Relaxed point defects in Cd4TeSe2S (I-42m)

Each is one defect in a periodic cell, named by the atoms that it adds and removes. Nearby atoms may have rearranged, and its site needn't be the most stable one. Unless it was free, the lattice is the bulk crystal's, which may come from another functional.

Cr in place of one Cd atom (Cd23CrS6Se12Te6, charge -2, atomic moments summing to 3.4 μB), relaxed in HSE06:
48
Lattice="3.0731 -9.2193 -6.1239 3.0731 9.2193 -6.1239 9.2193 -3.0731 6.1239" pbc="T T T"
Se 6.16 -3.082 -9.202
Cd 4.72 -4.704 -7.674
Cd 7.571 -1.423 -7.677
Cd 4.732 1.422 -7.679
S 6.145 -0.007 -6.166
S 6.151 -6.137 -6.122
Te 9.241 -3.061 -6.123
Te 3.088 -3.049 -6.112
Te 3.081 3.08 -6.127
Te 9.124 2.981 -6.016
Cd 4.731 -7.568 -4.562
Cd 7.58 -4.695 -4.572
Cd 13.723 -4.725 -4.578
Cd 4.764 -1.379 -4.572
Cr 7.423 1.289 -4.578
Cd 10.845 -1.369 -4.544
Cd 4.766 4.685 -4.548
Se 6.164 -9.214 -3.06
Se 3.087 -6.131 -3.064
Se 9.218 -6.143 -3.057
Se 12.293 -3.06 -3.084
Se 3.084 0.01 -3.052
Se 9.176 0.06 -3.111
Se 6.196 3.025 -3.103
Se 9.23 6.128 -3.066
Se 6.152 -3.062 -3.048
Cd 10.639 -10.652 -1.553
Cd 10.659 -4.487 -1.56
Cd 1.657 -1.661 -1.563
Cd 7.839 -1.601 -1.584
Cd 10.635 1.622 -1.578
Cd 4.537 1.69 -1.57
Cd 7.767 4.476 -1.571
Cd 7.75 -7.727 -1.499
Cd 4.571 -4.538 -1.506
S 9.224 -9.207 -0.008
S 3.083 -3.083 -0.006
S 9.216 -3.072 -0.01
Te 0.014 -0.002 -0.004
Te 6.143 -0.006 -0.002
S 9.223 3.069 -0.004
Cd 10.655 -7.784 1.549
Cd 7.754 -4.538 1.482
Cd 10.656 -1.652 1.543
Cd 4.502 -1.658 1.558
Cd 7.792 1.646 1.551
Se 9.212 -6.136 3.049
Se 9.223 -0.001 3.063
